Relaxed structures: P63/mmc Sr(10-10) on Im-3m Nb(110)

2 cells of Sr(10-10) on 8 of Nb(110), with [0001] along [3-31]; the film is strained by +2.8% and −1.7% in the plane and −0.3% along its normal. The learned potential PET-MAD placed the film on the substrate, for up to three pairs of terminations. DFT then relaxed up to 6 Å on each side of the interface, with the rest of the substrate held and the rest of the film rigid, and the same atoms of each slab alone.

The interface (Nb40Sr16), relaxed in r2SCAN+rVV10:
56
Lattice="-4.7548 5.3795 0 -6.6568 -5.3795 0 0 0 38.4" pbc="T T F"
Nb -7.61 -2.694 7.326
Nb -4.757 -2.694 7.326
Nb -8.561 -0.004 7.326
Nb -5.708 -0.004 7.326
Nb -2.855 -0.004 7.326
Nb -6.659 2.686 7.326
Nb -3.806 2.686 7.326
Nb -4.757 5.376 7.326
Nb -5.708 -4.036 9.551
Nb -9.512 -1.346 9.551
Nb -6.659 -1.346 9.551
Nb -3.806 -1.346 9.551
Nb -7.61 1.343 9.551
Nb -4.757 1.343 9.551
Nb -1.904 1.343 9.551
Nb -5.708 4.033 9.551
Nb -7.608 -2.69 11.898
Nb -4.755 -2.69 11.898
Nb -8.559 0 11.898
Nb -5.706 0 11.898
Nb -2.853 0 11.898
Nb 0 0 11.898
Nb -6.657 2.69 11.898
Nb -3.804 2.69 11.898
Nb -5.723 -4.035 14.241
Nb -9.517 -1.361 14.19
Nb -6.638 -1.346 14.245
Nb -3.809 -1.333 14.249
Nb -1.896 1.332 14.245
Nb -7.601 1.362 14.205
Nb -4.746 1.34 14.259
Nb -5.722 4.036 14.262
Nb -8.56 -0.001 16.263
Nb -7.538 -2.709 16.519
Nb -4.832 -2.666 16.508
Nb -6.705 2.675 16.525
Nb -3.767 2.695 16.473
Nb -5.668 0.035 16.587
Nb -2.842 -0.002 16.556
Nb -0.044 -0.033 16.576
Sr -8.453 -0.009 19.291
Sr -5.119 2.682 19.428
Sr -7.787 -4.043 19.761
Sr -4.422 -1.349 19.751
Sr -10.248 -1.168 22.777
Sr -6.941 1.501 22.772
Sr -6.227 -2.52 23.759
Sr -2.899 0.17 23.759
Sr -8.604 0.17 26.22
Sr -5.276 2.859 26.22
Sr -7.888 -3.865 27.459
Sr -4.56 -1.175 27.459
Sr -10.267 -1.179 29.901
Sr -6.939 1.511 29.901
Sr -6.225 -2.523 31.083
Sr -2.897 0.166 31.083

The strained slab of P63/mmc Sr(10-10) alone (Sr16), relaxed in r2SCAN+rVV10:
16
Lattice="-4.7548 5.3795 0 -6.6568 -5.3795 0 0 0 25.6" pbc="T T F"
Sr -8.665 0.22 6.72
Sr -5.334 2.911 6.718
Sr -7.944 -3.808 7.888
Sr -4.615 -1.118 7.885
Sr -10.34 -1.128 10.323
Sr -7.01 1.561 10.322
Sr -6.289 -2.467 11.559
Sr -2.961 0.222 11.559
Sr -8.667 0.222 14.019
Sr -5.338 2.912 14.019
Sr -7.95 -3.812 15.258
Sr -4.622 -1.122 15.258
Sr -10.329 -1.126 17.7
Sr -7.001 1.564 17.7
Sr -6.288 -2.471 18.882
Sr -2.959 0.219 18.882
